Relaxed surfaces of Pd2InAl (P4/mmm)

Miller indices refer to the conventional cell with roughly a = 3.1 Å, c = 6.7 Å. A slab's termination, or an adsorbate's site, needn't be the most stable one. Unless it was free, the lattice is the bulk crystal's, which may come from another functional.

A (001) slab (4 Al, 4 In and 8 Pd atoms), relaxed in PBEsol:
16
Lattice="4.316 0 0 0 4.316 0 0 0 27.7478" pbc="T T F"
In 2.158 0 7.393
Pd 0 0 9.087
Pd 2.158 2.158 9.087
Al 0 2.158 10.476
Al 2.158 0 10.579
Pd 0 0 11.998
Pd 2.158 2.158 11.998
In 2.158 0 13.881
In 0 2.158 13.867
Pd 0 0 15.749
Pd 2.158 2.158 15.749
Al 0 2.158 17.169
Al 2.158 0 17.271
Pd 0 0 18.661
Pd 2.158 2.158 18.661
In 0 2.158 20.355

A (001) slab (2 Al, 2 In and 4 Pd atoms), relaxed in PBEsol with the first 3 atoms held:
8
Lattice="3.0518 0 0 0 3.0518 0 0 0 25.8548" pbc="T T F"
Al 1.526 1.526 10.522
Pd 0 0 11.981
In 1.526 1.526 13.874
In 1.526 1.526 7.082
Pd 0 0 9.084
Pd 0 0 15.717
Al 1.526 1.526 17.29
Pd 0 0 18.61

A (102) slab (7 Al, 7 In and 14 Pd atoms), relaxed in PBEsol:
28
Lattice="3.0518 0 0 0 9.0663 0 0 0 28.172" pbc="T T F"
In 1.526 6.028 7.073
Pd 0 3.576 7.336
Al 1.526 1.474 7.365
Pd 0 8.408 7.477
Pd 0 1.486 9.491
Al 1.526 8.417 9.515
In 1.526 3.974 9.562
Pd 0 6.333 9.758
Pd 0 8.526 11.651
In 1.526 1.888 11.836
Al 1.526 6.425 11.842
Pd 0 4.313 11.988
Pd 0 6.466 13.949
Al 1.526 4.354 14.086
In 1.526 8.887 14.086
Pd 0 2.242 14.223
Pd 0 4.395 16.184
Al 1.526 2.282 16.33
In 1.526 6.819 16.336
Pd 0 0.181 16.521
Pd 0 2.375 18.414
In 1.526 4.733 18.61
Al 1.526 0.29 18.657
Pd 0 7.221 18.681
Pd 0 0.299 20.695
Pd 0 5.131 20.836
Al 1.526 7.234 20.807
In 1.526 2.679 21.099

A (110) slab (7 Al, 7 In and 14 Pd atoms), relaxed in PBEsol:
28
Lattice="4.316 0 0 0 6.7039 0 0 0 27.2879" pbc="T T F"
In 0 0 6.935
Al 0 3.352 7.203
Pd 2.158 1.88 7.299
Pd 2.158 4.824 7.299
In 2.158 0 9.273
Al 2.158 3.352 9.331
Pd 0 1.875 9.392
Pd 0 4.829 9.392
In 0 0 11.485
Pd 2.158 1.891 11.47
Al 0 3.352 11.507
Pd 2.158 4.813 11.47
In 2.158 0 13.644
Pd 0 1.893 13.644
Al 2.158 3.352 13.644
Pd 0 4.81 13.644
In 0 0 15.802
Pd 2.158 1.891 15.817
Al 0 3.352 15.781
Pd 2.158 4.813 15.817
Pd 0 1.875 17.896
Pd 0 4.829 17.896
In 2.158 0 18.015
Al 2.158 3.352 17.957
Pd 2.158 1.88 19.989
Pd 2.158 4.824 19.989
Al 0 3.352 20.085
In 0 0 20.353

A (103) slab (14 Al, 14 In and 28 Pd atoms), relaxed in PBEsol:
56
Lattice="3.0518 0 0 0 22.695 0 0 0 26.9608" pbc="T T F"
In 1.526 21.872 7.058
Pd 0 1.368 7.831
Pd 0 12.63 7.921
Al 1.526 3.402 8.213
Al 1.526 14.621 8.239
Pd 0 5.407 8.598
Pd 0 16.633 8.594
In 1.526 7.76 8.717
In 1.526 18.992 8.671
Pd 0 9.967 9.502
Pd 0 21.263 9.505
Al 1.526 0.734 9.794
Al 1.526 12.043 9.822
Pd 0 2.856 10.301
Pd 0 14.201 10.36
In 1.526 5.239 10.862
In 1.526 16.575 10.866
Pd 0 7.509 11.408
Pd 0 18.859 11.394
Al 1.526 9.605 11.529
Al 1.526 20.947 11.559
Pd 0 0.358 11.858
Pd 0 11.709 11.896
In 1.526 2.738 12.64
In 1.526 14.073 12.686
Pd 0 5.048 13.315
Pd 0 16.406 13.3
Al 1.526 7.172 13.48
Al 1.526 18.519 13.48
Pd 0 9.296 13.645
Pd 0 20.633 13.661
In 1.526 0.271 14.275
In 1.526 11.606 14.321
Pd 0 2.635 15.065
Pd 0 13.986 15.103
Al 1.526 4.739 15.432
Al 1.526 16.092 15.401
Pd 0 6.835 15.553
Pd 0 18.18 15.567
In 1.526 9.105 16.099
In 1.526 20.464 16.095
Pd 0 0.143 16.601
Pd 0 11.488 16.66
Al 1.526 2.301 17.139
Al 1.526 13.61 17.167
Pd 0 4.377 17.459
Pd 0 15.776 17.456
In 1.526 6.584 18.244
In 1.526 18.047 18.29
Pd 0 8.937 18.363
Pd 0 20.406 18.367
Al 1.526 10.942 18.747
Al 1.526 22.418 18.722
Pd 0 1.714 19.04
Pd 0 12.976 19.13
In 1.526 15.167 19.903
